Relaxed structures from a DFT study of the reaction SiHCl3(g) → SiHCl2* + Cl* (dissociative adsorption; the two halves go to the two atoms of one dimer) at whichever two nearby dimer atoms give the lowest path (bare Ge and bare Ge) on clean Ge(001)-2×1, strained by −1.5% in its plane

They can include metastable forms and reference structures, such as a clean host or a free molecule. Learned potentials proposed many of the starting structures, and made any amorphous part.

A slab (Cl3Ge112H33Si), relaxed in r2SCAN+rVV10 with the first 64 atoms held:
149
Lattice="15.761 0 0 0 15.761 0 0 0 27.5" pbc="T T F"
H 1.97 0.81 6
H 5.91 0.81 6
H 9.851 0.81 6
H 13.791 0.81 6
H 1.97 3.13 6
H 5.91 3.13 6
H 9.851 3.13 6
H 13.791 3.13 6
H 1.97 4.751 6
H 5.91 4.751 6
H 9.851 4.751 6
H 13.791 4.751 6
H 1.97 7.07 6
H 5.91 7.07 6
H 9.851 7.07 6
H 13.791 7.07 6
H 1.97 8.691 6
H 5.91 8.691 6
H 9.851 8.691 6
H 13.791 8.691 6
H 1.97 11.01 6
H 5.91 11.01 6
H 9.851 11.01 6
H 13.791 11.01 6
H 1.97 12.631 6
H 5.91 12.631 6
H 9.851 12.631 6
H 13.791 12.631 6
H 1.97 14.951 6
H 5.91 14.951 6
H 9.851 14.951 6
H 13.791 14.951 6
Ge 1.97 1.97 7.013
Ge 5.91 1.97 7.013
Ge 9.851 1.97 7.013
Ge 13.791 1.97 7.013
Ge 1.97 5.91 7.013
Ge 5.91 5.91 7.013
Ge 9.851 5.91 7.013
Ge 13.791 5.91 7.013
Ge 1.97 9.851 7.013
Ge 5.91 9.851 7.013
Ge 9.851 9.851 7.013
Ge 13.791 9.851 7.013
Ge 1.97 13.791 7.013
Ge 5.91 13.791 7.013
Ge 9.851 13.791 7.013
Ge 13.791 13.791 7.013
Ge 0 1.97 8.442
Ge 3.94 1.97 8.442
Ge 7.88 1.97 8.442
Ge 11.821 1.97 8.442
Ge 0 5.91 8.442
Ge 3.94 5.91 8.442
Ge 7.88 5.91 8.442
Ge 11.821 5.91 8.442
Ge 0 9.851 8.442
Ge 3.94 9.851 8.442
Ge 7.88 9.851 8.442
Ge 11.821 9.851 8.442
Ge 0 13.791 8.442
Ge 3.94 13.791 8.442
Ge 7.88 13.791 8.442
Ge 11.821 13.791 8.442
Ge 4.002 0 9.87
Ge 7.868 0 9.867
Ge 11.881 0 9.87
Ge 15.748 0 9.866
Ge 3.953 3.94 9.865
Ge 7.82 3.941 9.87
Ge 11.834 3.938 9.863
Ge 15.699 3.941 9.869
Ge 4 7.88 9.869
Ge 7.867 7.881 9.865
Ge 11.881 7.88 9.868
Ge 15.748 7.881 9.866
Ge 3.953 11.821 9.865
Ge 7.82 11.821 9.87
Ge 11.836 11.822 9.863
Ge 15.699 11.821 9.87
Ge 1.998 0.001 11.209
Ge 9.878 -0.001 11.212
Ge 1.942 3.94 11.209
Ge 9.827 3.936 11.207
Ge 1.998 7.882 11.211
Ge 9.877 7.88 11.208
Ge 1.943 11.82 11.209
Ge 9.828 11.821 11.205
Ge 5.943 0 11.384
Ge 13.822 0 11.382
Ge 5.878 3.94 11.382
Ge 13.757 3.941 11.382
Ge 5.941 7.88 11.381
Ge 13.821 7.881 11.38
Ge 5.878 11.822 11.382
Ge 13.758 11.821 11.382
Ge 1.97 1.971 12.617
Ge 9.85 1.969 12.62
Ge 1.968 5.91 12.617
Ge 9.848 5.905 12.608
Ge 1.969 9.852 12.619
Ge 9.848 9.854 12.609
Ge 1.971 13.791 12.615
Ge 9.851 13.788 12.616
Ge 5.91 1.971 12.857
Ge 13.79 1.97 12.854
Ge 5.906 5.91 12.854
Ge 13.782 5.912 12.853
Ge 13.782 9.85 12.852
Ge 5.906 9.851 12.852
Ge 5.911 13.79 12.858
Ge 13.79 13.792 12.856
Ge 3.863 1.839 14.217
Ge 11.744 1.84 14.219
Ge 0.076 2.102 14.215
Ge 7.956 2.107 14.221
Ge 0.07 5.772 14.211
Ge 7.963 5.771 14.195
Ge 3.861 6.044 14.219
Ge 11.735 6.055 14.214
Ge 3.863 9.719 14.22
Ge 11.735 9.713 14.215
Ge 0.069 9.986 14.212
Ge 7.962 9.991 14.195
Ge 0.078 13.655 14.215
Ge 7.96 13.655 14.217
Ge 3.862 13.926 14.217
Ge 11.743 13.927 14.217
Ge 8.862 0.002 15.017
Ge 2.958 3.942 15.02
Ge 10.841 3.946 15.012
Ge 0.967 7.879 15.007
Ge 8.838 7.882 15.034
Ge 2.959 11.822 15.02
Ge 10.841 11.821 15.012
Ge 0.981 15.759 15.016
Ge 3.358 0.001 15.858
Ge 11.238 0.002 15.858
Ge 0.576 3.939 15.856
Ge 8.463 3.951 15.855
Ge 3.341 7.881 15.853
Ge 11.238 7.884 15.874
Ge 0.578 11.818 15.856
Ge 8.463 11.813 15.854
H 7.783 7.89 16.852
Si 7.119 7.902 18.191
Cl 5.994 6.228 18.336
Cl 5.974 9.565 18.299
Cl 8.563 7.926 19.604

A slab (Cl3Ge112H33Si), relaxed in r2SCAN+rVV10 with the first 64 atoms held:
149
Lattice="15.761 0 0 0 15.761 0 0 0 27.5" pbc="T T F"
H 1.97 0.81 6
H 5.91 0.81 6
H 9.851 0.81 6
H 13.791 0.81 6
H 1.97 3.13 6
H 5.91 3.13 6
H 9.851 3.13 6
H 13.791 3.13 6
H 1.97 4.751 6
H 5.91 4.751 6
H 9.851 4.751 6
H 13.791 4.751 6
H 1.97 7.07 6
H 5.91 7.07 6
H 9.851 7.07 6
H 13.791 7.07 6
H 1.97 8.691 6
H 5.91 8.691 6
H 9.851 8.691 6
H 13.791 8.691 6
H 1.97 11.01 6
H 5.91 11.01 6
H 9.851 11.01 6
H 13.791 11.01 6
H 1.97 12.631 6
H 5.91 12.631 6
H 9.851 12.631 6
H 13.791 12.631 6
H 1.97 14.951 6
H 5.91 14.951 6
H 9.851 14.951 6
H 13.791 14.951 6
Ge 1.97 1.97 7.013
Ge 5.91 1.97 7.013
Ge 9.851 1.97 7.013
Ge 13.791 1.97 7.013
Ge 1.97 5.91 7.013
Ge 5.91 5.91 7.013
Ge 9.851 5.91 7.013
Ge 13.791 5.91 7.013
Ge 1.97 9.851 7.013
Ge 5.91 9.851 7.013
Ge 9.851 9.851 7.013
Ge 13.791 9.851 7.013
Ge 1.97 13.791 7.013
Ge 5.91 13.791 7.013
Ge 9.851 13.791 7.013
Ge 13.791 13.791 7.013
Ge 0 1.97 8.442
Ge 3.94 1.97 8.442
Ge 7.88 1.97 8.442
Ge 11.821 1.97 8.442
Ge 0 5.91 8.442
Ge 3.94 5.91 8.442
Ge 7.88 5.91 8.442
Ge 11.821 5.91 8.442
Ge 0 9.851 8.442
Ge 3.94 9.851 8.442
Ge 7.88 9.851 8.442
Ge 11.821 9.851 8.442
Ge 0 13.791 8.442
Ge 3.94 13.791 8.442
Ge 7.88 13.791 8.442
Ge 11.821 13.791 8.442
Ge 4.001 -0.001 9.868
Ge 7.868 0 9.865
Ge 11.884 -0.001 9.868
Ge 15.748 0 9.867
Ge 3.951 3.94 9.866
Ge 7.819 3.941 9.87
Ge 11.83 3.941 9.867
Ge 15.696 3.941 9.87
Ge 4.001 7.879 9.868
Ge 7.869 7.88 9.865
Ge 11.883 7.879 9.868
Ge 15.747 7.881 9.867
Ge 3.952 11.82 9.864
Ge 7.821 11.821 9.869
Ge 11.84 11.823 9.861
Ge 15.7 11.82 9.871
Ge 1.998 -0.001 11.21
Ge 9.88 0.003 11.206
Ge 1.94 3.939 11.209
Ge 9.821 3.95 11.215
Ge 1.998 7.882 11.21
Ge 9.88 7.884 11.206
Ge 1.944 11.819 11.211
Ge 9.832 11.83 11.2
Ge 5.877 3.939 11.381
Ge 13.755 3.942 11.385
Ge 5.941 7.877 11.379
Ge 13.821 7.881 11.385
Ge 5.877 11.819 11.378
Ge 13.759 11.819 11.385
Ge 5.941 15.758 11.379
Ge 13.822 15.759 11.384
Ge 1.969 1.969 12.618
Ge 9.854 1.973 12.611
Ge 1.964 5.91 12.614
Ge 9.843 5.921 12.626
Ge 1.975 9.85 12.622
Ge 9.861 9.863 12.597
Ge 1.973 13.789 12.616
Ge 9.852 13.795 12.615
Ge 5.907 1.966 12.849
Ge 5.91 9.847 12.846
Ge 13.789 1.969 12.855
Ge 5.907 5.908 12.855
Ge 13.78 5.912 12.862
Ge 13.785 9.85 12.86
Ge 5.909 13.788 12.852
Ge 13.789 13.788 12.86
Ge 3.864 1.834 14.216
Ge 11.742 1.835 14.216
Ge 0.075 2.1 14.216
Ge 7.958 2.085 14.2
Ge 0.072 5.771 14.215
Ge 7.95 5.765 14.221
Ge 3.858 6.042 14.212
Ge 11.732 6.055 14.229
Ge 3.872 9.716 14.221
Ge 11.734 9.712 14.22
Ge 0.077 9.984 14.216
Ge 7.974 9.976 14.168
Ge 7.954 13.643 14.212
Ge 0.08 13.651 14.216
Ge 3.866 13.923 14.216
Ge 11.739 13.921 14.221
Ge 2.96 3.938 15.017
Ge 10.836 3.94 15.012
Ge 0.972 7.877 15.017
Ge 8.834 7.877 15.043
Ge 2.97 11.818 15.025
Ge 10.827 11.817 15.019
Ge 8.858 15.745 15.016
Ge 0.98 15.757 15.017
Ge 8.458 3.914 15.842
Ge 8.439 11.793 15.839
Ge 3.36 -0.002 15.857
Ge 11.237 0 15.859
Ge 0.58 3.937 15.857
Ge 3.352 7.878 15.851
Ge 11.229 7.886 15.885
Ge 0.585 11.817 15.859
H 6.002 5.878 17.087
Cl 6.961 8.561 17.528
Si 6.422 6.709 18.222
Cl 8.039 5.895 19.133
Cl 4.912 6.908 19.554

A slab (Cl3Ge112H33Si), relaxed in r2SCAN+rVV10 with the first 64 atoms held:
149
Lattice="15.761 0 0 0 15.761 0 0 0 27.5" pbc="T T F"
H 1.97 0.81 6
H 5.91 0.81 6
H 9.851 0.81 6
H 13.791 0.81 6
H 1.97 3.13 6
H 5.91 3.13 6
H 9.851 3.13 6
H 13.791 3.13 6
H 1.97 4.751 6
H 5.91 4.751 6
H 9.851 4.751 6
H 13.791 4.751 6
H 1.97 7.07 6
H 5.91 7.07 6
H 9.851 7.07 6
H 13.791 7.07 6
H 1.97 8.691 6
H 5.91 8.691 6
H 9.851 8.691 6
H 13.791 8.691 6
H 1.97 11.01 6
H 5.91 11.01 6
H 9.851 11.01 6
H 13.791 11.01 6
H 1.97 12.631 6
H 5.91 12.631 6
H 9.851 12.631 6
H 13.791 12.631 6
H 1.97 14.951 6
H 5.91 14.951 6
H 9.851 14.951 6
H 13.791 14.951 6
Ge 1.97 1.97 7.013
Ge 5.91 1.97 7.013
Ge 9.851 1.97 7.013
Ge 13.791 1.97 7.013
Ge 1.97 5.91 7.013
Ge 5.91 5.91 7.013
Ge 9.851 5.91 7.013
Ge 13.791 5.91 7.013
Ge 1.97 9.851 7.013
Ge 5.91 9.851 7.013
Ge 9.851 9.851 7.013
Ge 13.791 9.851 7.013
Ge 1.97 13.791 7.013
Ge 5.91 13.791 7.013
Ge 9.851 13.791 7.013
Ge 13.791 13.791 7.013
Ge 0 1.97 8.442
Ge 3.94 1.97 8.442
Ge 7.88 1.97 8.442
Ge 11.821 1.97 8.442
Ge 0 5.91 8.442
Ge 3.94 5.91 8.442
Ge 7.88 5.91 8.442
Ge 11.821 5.91 8.442
Ge 0 9.851 8.442
Ge 3.94 9.851 8.442
Ge 7.88 9.851 8.442
Ge 11.821 9.851 8.442
Ge 0 13.791 8.442
Ge 3.94 13.791 8.442
Ge 7.88 13.791 8.442
Ge 11.821 13.791 8.442
Ge 4.002 -0.001 9.869
Ge 7.868 0 9.867
Ge 11.882 -0.001 9.87
Ge 15.747 0 9.867
Ge 3.952 3.94 9.865
Ge 7.82 3.941 9.869
Ge 11.836 3.938 9.863
Ge 15.698 3.941 9.869
Ge 4.001 7.88 9.868
Ge 7.869 7.88 9.865
Ge 11.882 7.88 9.868
Ge 15.748 7.881 9.866
Ge 3.952 11.82 9.865
Ge 7.819 11.821 9.869
Ge 11.835 11.822 9.863
Ge 15.699 11.821 9.87
Ge 1.997 -0.001 11.209
Ge 1.941 3.94 11.209
Ge 9.828 3.937 11.204
Ge 1.998 7.882 11.209
Ge 9.88 7.88 11.207
Ge 1.942 11.82 11.21
Ge 9.827 11.821 11.206
Ge 9.878 15.759 11.213
Ge 5.942 -0.001 11.382
Ge 13.821 0 11.384
Ge 5.877 3.941 11.381
Ge 13.757 3.943 11.383
Ge 5.941 7.879 11.38
Ge 13.821 7.882 11.382
Ge 5.877 11.821 11.381
Ge 13.757 11.822 11.382
Ge 1.967 1.969 12.617
Ge 9.847 1.971 12.617
Ge 1.969 5.911 12.616
Ge 9.847 5.904 12.606
Ge 1.97 9.851 12.62
Ge 9.844 9.854 12.609
Ge 1.971 13.79 12.616
Ge 9.848 13.787 12.619
Ge 5.906 1.97 12.852
Ge 13.786 1.972 12.855
Ge 5.907 5.91 12.853
Ge 13.783 5.913 12.857
Ge 5.907 9.85 12.851
Ge 13.783 9.852 12.854
Ge 5.909 13.79 12.856
Ge 13.787 13.791 12.859
Ge 3.861 1.837 14.215
Ge 11.738 1.845 14.217
Ge 0.073 2.103 14.215
Ge 7.95 2.099 14.214
Ge 0.073 5.776 14.214
Ge 7.966 5.773 14.19
Ge 3.862 6.047 14.217
Ge 11.732 6.058 14.216
Ge 3.864 9.717 14.219
Ge 11.732 9.725 14.211
Ge 0.072 9.984 14.215
Ge 7.962 9.985 14.195
Ge 0.077 13.655 14.214
Ge 7.953 13.65 14.218
Ge 3.863 13.926 14.218
Ge 11.739 13.928 14.222
Ge 0.978 -0.001 15.016
Ge 2.959 3.942 15.016
Ge 10.832 3.951 15.017
Ge 0.976 7.88 15.018
Ge 2.961 11.821 15.021
Ge 10.826 11.826 15.023
Ge 8.857 15.756 15.018
Ge 8.827 7.88 15.053
Ge 8.446 3.944 15.844
Ge 3.357 0.002 15.858
Ge 11.236 0.008 15.857
Ge 0.578 3.94 15.855
Ge 3.357 7.881 15.859
Ge 11.242 7.895 15.864
Ge 0.577 11.819 15.856
Ge 8.442 11.807 15.856
Cl 7.393 7.848 17.6
H 9.619 6.044 17.927
Si 8.738 6.834 18.792
Cl 9.8 8.19 19.852
Cl 7.686 5.633 20.034

A slab (Cl3Ge112H33Si), relaxed in r2SCAN+rVV10 with the first 64 atoms held:
149
Lattice="15.761 0 0 0 15.761 0 0 0 27.5" pbc="T T F"
H 1.97 0.81 6
H 5.91 0.81 6
H 9.851 0.81 6
H 13.791 0.81 6
H 1.97 3.13 6
H 5.91 3.13 6
H 9.851 3.13 6
H 13.791 3.13 6
H 1.97 4.751 6
H 5.91 4.751 6
H 9.851 4.751 6
H 13.791 4.751 6
H 1.97 7.07 6
H 5.91 7.07 6
H 9.851 7.07 6
H 13.791 7.07 6
H 1.97 8.691 6
H 5.91 8.691 6
H 9.851 8.691 6
H 13.791 8.691 6
H 1.97 11.01 6
H 5.91 11.01 6
H 9.851 11.01 6
H 13.791 11.01 6
H 1.97 12.631 6
H 5.91 12.631 6
H 9.851 12.631 6
H 13.791 12.631 6
H 1.97 14.951 6
H 5.91 14.951 6
H 9.851 14.951 6
H 13.791 14.951 6
Ge 1.97 1.97 7.013
Ge 5.91 1.97 7.013
Ge 9.851 1.97 7.013
Ge 13.791 1.97 7.013
Ge 1.97 5.91 7.013
Ge 5.91 5.91 7.013
Ge 9.851 5.91 7.013
Ge 13.791 5.91 7.013
Ge 1.97 9.851 7.013
Ge 5.91 9.851 7.013
Ge 9.851 9.851 7.013
Ge 13.791 9.851 7.013
Ge 1.97 13.791 7.013
Ge 5.91 13.791 7.013
Ge 9.851 13.791 7.013
Ge 13.791 13.791 7.013
Ge 0 1.97 8.442
Ge 3.94 1.97 8.442
Ge 7.88 1.97 8.442
Ge 11.821 1.97 8.442
Ge 0 5.91 8.442
Ge 3.94 5.91 8.442
Ge 7.88 5.91 8.442
Ge 11.821 5.91 8.442
Ge 0 9.851 8.442
Ge 3.94 9.851 8.442
Ge 7.88 9.851 8.442
Ge 11.821 9.851 8.442
Ge 0 13.791 8.442
Ge 3.94 13.791 8.442
Ge 7.88 13.791 8.442
Ge 11.821 13.791 8.442
Ge 4.004 0 9.871
Ge 7.872 -0.001 9.873
Ge 11.878 -0.001 9.873
Ge 15.747 0 9.868
Ge 3.957 3.939 9.865
Ge 7.821 3.94 9.871
Ge 11.835 3.938 9.862
Ge 15.708 3.939 9.867
Ge 4.002 7.88 9.872
Ge 7.853 7.878 9.862
Ge 11.865 7.88 9.867
Ge 15.752 7.88 9.864
Ge 3.956 11.822 9.865
Ge 7.815 11.824 9.867
Ge 11.834 11.824 9.859
Ge 15.707 11.824 9.864
Ge 1.998 0.003 11.21
Ge 1.948 3.94 11.21
Ge 9.831 3.938 11.207
Ge 1.998 7.881 11.213
Ge 9.858 7.874 11.206
Ge 1.946 11.822 11.208
Ge 9.825 11.824 11.196
Ge 9.882 15.754 11.23
Ge 13.818 0.001 11.387
Ge 5.88 3.943 11.386
Ge 13.764 3.933 11.372
Ge 5.937 7.882 11.393
Ge 13.813 7.878 11.363
Ge 5.877 11.82 11.385
Ge 13.764 11.834 11.365
Ge 5.943 15.758 11.388
Ge 1.97 1.972 12.619
Ge 9.844 1.976 12.627
Ge 1.971 5.909 12.617
Ge 9.813 5.902 12.603
Ge 1.963 9.854 12.618
Ge 9.79 9.858 12.576
Ge 1.967 13.792 12.614
Ge 9.85 13.773 12.635
Ge 13.819 5.908 12.832
Ge 13.818 9.856 12.815
Ge 5.907 1.971 12.857
Ge 13.792 1.974 12.86
Ge 5.912 5.906 12.868
Ge 5.908 9.858 12.865
Ge 5.91 13.788 12.863
Ge 13.79 13.789 12.86
Ge 11.729 9.84 14.086
Ge 3.86 1.84 14.22
Ge 11.745 1.827 14.225
Ge 0.078 2.107 14.22
Ge 7.949 2.103 14.229
Ge 0.084 5.776 14.216
Ge 7.974 5.776 14.209
Ge 11.749 5.918 14.15
Ge 3.859 6.051 14.222
Ge 3.856 9.717 14.22
Ge 0.073 9.984 14.215
Ge 7.969 9.996 14.202
Ge 7.954 13.641 14.233
Ge 0.076 13.655 14.217
Ge 3.857 13.924 14.217
Ge 11.749 13.926 14.237
Ge 0.979 -0.001 15.018
Ge 2.955 3.946 15.022
Ge 0.971 7.883 15.024
Ge 2.944 11.82 15.017
Ge 8.857 15.754 15.017
Ge 10.783 3.888 15.062
Ge 10.805 11.851 15.076
Ge 8.536 7.89 15.314
Ge 11.034 7.897 15.379
Ge 3.357 0.001 15.858
Ge 11.234 0 15.862
Ge 0.572 3.943 15.866
Ge 8.403 3.949 15.883
Ge 3.356 7.885 15.874
Ge 0.561 11.818 15.864
Ge 8.416 11.801 15.897
Cl 14.021 7.832 17.404
Cl 7.911 7.9 17.423
Si 11.989 8.198 17.519
Cl 11.717 10.167 18.066
H 11.472 7.365 18.622

A slab (Cl3Ge112H33Si), relaxed in r2SCAN+rVV10 with the first 64 atoms held:
149
Lattice="15.761 0 0 0 15.761 0 0 0 27.5" pbc="T T F"
H 1.97 0.81 6
H 5.91 0.81 6
H 9.851 0.81 6
H 13.791 0.81 6
H 1.97 3.13 6
H 5.91 3.13 6
H 9.851 3.13 6
H 13.791 3.13 6
H 1.97 4.751 6
H 5.91 4.751 6
H 9.851 4.751 6
H 13.791 4.751 6
H 1.97 7.07 6
H 5.91 7.07 6
H 9.851 7.07 6
H 13.791 7.07 6
H 1.97 8.691 6
H 5.91 8.691 6
H 9.851 8.691 6
H 13.791 8.691 6
H 1.97 11.01 6
H 5.91 11.01 6
H 9.851 11.01 6
H 13.791 11.01 6
H 1.97 12.631 6
H 5.91 12.631 6
H 9.851 12.631 6
H 13.791 12.631 6
H 1.97 14.951 6
H 5.91 14.951 6
H 9.851 14.951 6
H 13.791 14.951 6
Ge 1.97 1.97 7.013
Ge 5.91 1.97 7.013
Ge 9.851 1.97 7.013
Ge 13.791 1.97 7.013
Ge 1.97 5.91 7.013
Ge 5.91 5.91 7.013
Ge 9.851 5.91 7.013
Ge 13.791 5.91 7.013
Ge 1.97 9.851 7.013
Ge 5.91 9.851 7.013
Ge 9.851 9.851 7.013
Ge 13.791 9.851 7.013
Ge 1.97 13.791 7.013
Ge 5.91 13.791 7.013
Ge 9.851 13.791 7.013
Ge 13.791 13.791 7.013
Ge 0 1.97 8.442
Ge 3.94 1.97 8.442
Ge 7.88 1.97 8.442
Ge 11.821 1.97 8.442
Ge 0 5.91 8.442
Ge 3.94 5.91 8.442
Ge 7.88 5.91 8.442
Ge 11.821 5.91 8.442
Ge 0 9.851 8.442
Ge 3.94 9.851 8.442
Ge 7.88 9.851 8.442
Ge 11.821 9.851 8.442
Ge 0 13.791 8.442
Ge 3.94 13.791 8.442
Ge 7.88 13.791 8.442
Ge 11.821 13.791 8.442
Ge 3.991 0.004 9.863
Ge 7.862 -0.001 9.864
Ge 11.884 0.002 9.865
Ge 15.748 0.003 9.861
Ge 3.955 3.941 9.871
Ge 7.822 3.94 9.878
Ge 11.824 3.936 9.872
Ge 15.697 3.941 9.871
Ge 3.998 7.877 9.867
Ge 7.868 7.884 9.873
Ge 11.881 7.88 9.87
Ge 15.75 7.879 9.865
Ge 3.951 11.82 9.862
Ge 7.827 11.82 9.866
Ge 11.851 11.821 9.855
Ge 15.706 11.82 9.868
Ge 1.992 0.004 11.209
Ge 9.879 0.013 11.201
Ge 1.94 3.943 11.212
Ge 9.821 3.944 11.233
Ge 1.998 7.879 11.211
Ge 9.885 7.861 11.219
Ge 1.946 11.818 11.213
Ge 9.846 11.801 11.19
Ge 5.928 0.02 11.368
Ge 13.825 0.01 11.378
Ge 13.753 3.946 11.383
Ge 5.881 3.952 11.393
Ge 5.932 7.865 11.379
Ge 13.824 7.87 11.378
Ge 5.881 11.815 11.368
Ge 13.766 11.816 11.382
Ge 1.961 1.971 12.619
Ge 9.846 1.955 12.641
Ge 1.964 5.911 12.625
Ge 9.818 5.905 12.642
Ge 1.968 9.848 12.62
Ge 9.84 9.856 12.604
Ge 1.968 13.794 12.612
Ge 9.867 13.779 12.567
Ge 5.875 9.845 12.834
Ge 13.794 9.84 12.848
Ge 5.859 13.801 12.813
Ge 13.81 13.798 12.839
Ge 5.899 1.976 12.862
Ge 13.784 1.976 12.857
Ge 5.921 5.914 12.886
Ge 13.767 5.908 12.865
Ge 7.945 9.796 14.128
Ge 7.938 13.798 14.094
Ge 3.851 1.842 14.22
Ge 11.741 1.856 14.232
Ge 0.069 2.106 14.221
Ge 7.936 2.137 14.24
Ge 0.063 5.778 14.216
Ge 7.976 5.831 14.238
Ge 3.86 6.054 14.225
Ge 11.719 6.065 14.229
Ge 11.745 9.638 14.203
Ge 3.854 9.712 14.224
Ge 0.075 9.978 14.217
Ge 0.083 13.658 14.218
Ge 3.848 13.93 14.218
Ge 11.753 13.971 14.18
Ge 0.977 0.005 15.024
Ge 2.951 3.951 15.021
Ge 10.813 3.959 15.022
Ge 0.979 7.875 15.023
Ge 2.964 11.819 15.022
Ge 11.047 11.808 14.99
Ge 8.868 0.055 15.07
Ge 8.577 11.808 15.345
Ge 8.708 7.863 15.412
Ge 3.361 0.004 15.867
Ge 11.27 0.004 15.873
Ge 0.569 3.944 15.86
Ge 8.442 3.975 15.865
Ge 3.361 7.884 15.879
Ge 11.235 7.872 15.914
Ge 0.575 11.818 15.862
Cl 7.658 8.055 17.354
Cl 5.687 11.758 17.447
Si 7.718 12.09 17.53
Cl 8.026 14.06 18.075
H 8.27 11.255 18.612

A slab (Cl3Ge112H33Si), relaxed in r2SCAN+rVV10 with the first 64 atoms held:
149
Lattice="15.761 0 0 0 15.761 0 0 0 27.5" pbc="T T F"
H 1.97 0.81 6
H 5.91 0.81 6
H 9.851 0.81 6
H 13.791 0.81 6
H 1.97 3.13 6
H 5.91 3.13 6
H 9.851 3.13 6
H 13.791 3.13 6
H 1.97 4.751 6
H 5.91 4.751 6
H 9.851 4.751 6
H 13.791 4.751 6
H 1.97 7.07 6
H 5.91 7.07 6
H 9.851 7.07 6
H 13.791 7.07 6
H 1.97 8.691 6
H 5.91 8.691 6
H 9.851 8.691 6
H 13.791 8.691 6
H 1.97 11.01 6
H 5.91 11.01 6
H 9.851 11.01 6
H 13.791 11.01 6
H 1.97 12.631 6
H 5.91 12.631 6
H 9.851 12.631 6
H 13.791 12.631 6
H 1.97 14.951 6
H 5.91 14.951 6
H 9.851 14.951 6
H 13.791 14.951 6
Ge 1.97 1.97 7.013
Ge 5.91 1.97 7.013
Ge 9.851 1.97 7.013
Ge 13.791 1.97 7.013
Ge 1.97 5.91 7.013
Ge 5.91 5.91 7.013
Ge 9.851 5.91 7.013
Ge 13.791 5.91 7.013
Ge 1.97 9.851 7.013
Ge 5.91 9.851 7.013
Ge 9.851 9.851 7.013
Ge 13.791 9.851 7.013
Ge 1.97 13.791 7.013
Ge 5.91 13.791 7.013
Ge 9.851 13.791 7.013
Ge 13.791 13.791 7.013
Ge 0 1.97 8.442
Ge 3.94 1.97 8.442
Ge 7.88 1.97 8.442
Ge 11.821 1.97 8.442
Ge 0 5.91 8.442
Ge 3.94 5.91 8.442
Ge 7.88 5.91 8.442
Ge 11.821 5.91 8.442
Ge 0 9.851 8.442
Ge 3.94 9.851 8.442
Ge 7.88 9.851 8.442
Ge 11.821 9.851 8.442
Ge 0 13.791 8.442
Ge 3.94 13.791 8.442
Ge 7.88 13.791 8.442
Ge 11.821 13.791 8.442
Ge 4.004 0 9.87
Ge 7.873 0 9.872
Ge 11.878 0 9.874
Ge 15.745 0 9.869
Ge 3.955 3.939 9.865
Ge 7.819 3.938 9.868
Ge 11.835 3.937 9.86
Ge 15.706 3.938 9.865
Ge 4.002 7.88 9.872
Ge 7.857 7.881 9.863
Ge 11.866 7.88 9.868
Ge 15.75 7.881 9.866
Ge 3.955 11.821 9.865
Ge 7.818 11.823 9.868
Ge 11.835 11.823 9.86
Ge 15.706 11.823 9.866
Ge 1.998 0.001 11.209
Ge 9.881 0 11.23
Ge 1.945 3.941 11.21
Ge 9.829 3.935 11.2
Ge 1.998 7.882 11.214
Ge 9.862 7.88 11.21
Ge 1.945 11.82 11.21
Ge 9.828 11.824 11.199
Ge 5.943 0 11.385
Ge 13.817 0 11.39
Ge 5.878 3.941 11.383
Ge 13.764 3.93 11.37
Ge 5.938 7.88 11.391
Ge 13.812 7.881 11.368
Ge 5.878 11.82 11.383
Ge 13.764 11.832 11.37
Ge 1.968 1.971 12.617
Ge 9.845 1.981 12.631
Ge 1.97 5.91 12.62
Ge 9.805 5.898 12.589
Ge 1.969 9.852 12.623
Ge 9.804 9.863 12.589
Ge 1.968 13.791 12.615
Ge 9.845 13.779 12.628
Ge 13.815 5.904 12.828
Ge 13.814 9.858 12.827
Ge 5.91 1.971 12.856
Ge 13.788 1.974 12.862
Ge 5.914 5.904 12.863
Ge 5.914 9.857 12.861
Ge 5.91 13.79 12.858
Ge 13.788 13.788 12.863
Ge 11.737 5.918 14.129
Ge 11.736 9.845 14.127
Ge 3.862 1.838 14.216
Ge 11.742 1.835 14.232
Ge 0.076 2.104 14.218
Ge 7.949 2.111 14.231
Ge 0.078 5.773 14.223
Ge 7.974 5.772 14.201
Ge 3.864 6.048 14.219
Ge 3.866 9.715 14.22
Ge 0.076 9.985 14.224
Ge 7.972 9.988 14.201
Ge 7.951 13.648 14.229
Ge 0.078 13.653 14.217
Ge 3.86 13.925 14.215
Ge 11.74 13.928 14.232
Ge 8.855 -0.001 15.015
Ge 2.96 3.943 15.019
Ge 0.979 7.879 15.021
Ge 2.96 11.819 15.02
Ge 0.98 15.759 15.017
Ge 10.782 3.898 15.074
Ge 10.781 11.864 15.075
Ge 8.531 7.88 15.312
Ge 11.035 7.882 15.387
Ge 3.358 0 15.858
Ge 11.232 0.001 15.861
Ge 0.577 3.936 15.865
Ge 8.396 3.957 15.891
Ge 3.36 7.881 15.867
Ge 0.577 11.822 15.865
Ge 8.395 11.803 15.891
Cl 7.824 7.879 17.388
Si 11.942 7.899 17.561
H 13.423 7.908 17.597
Cl 11.303 9.594 18.526
Cl 11.319 6.218 18.558
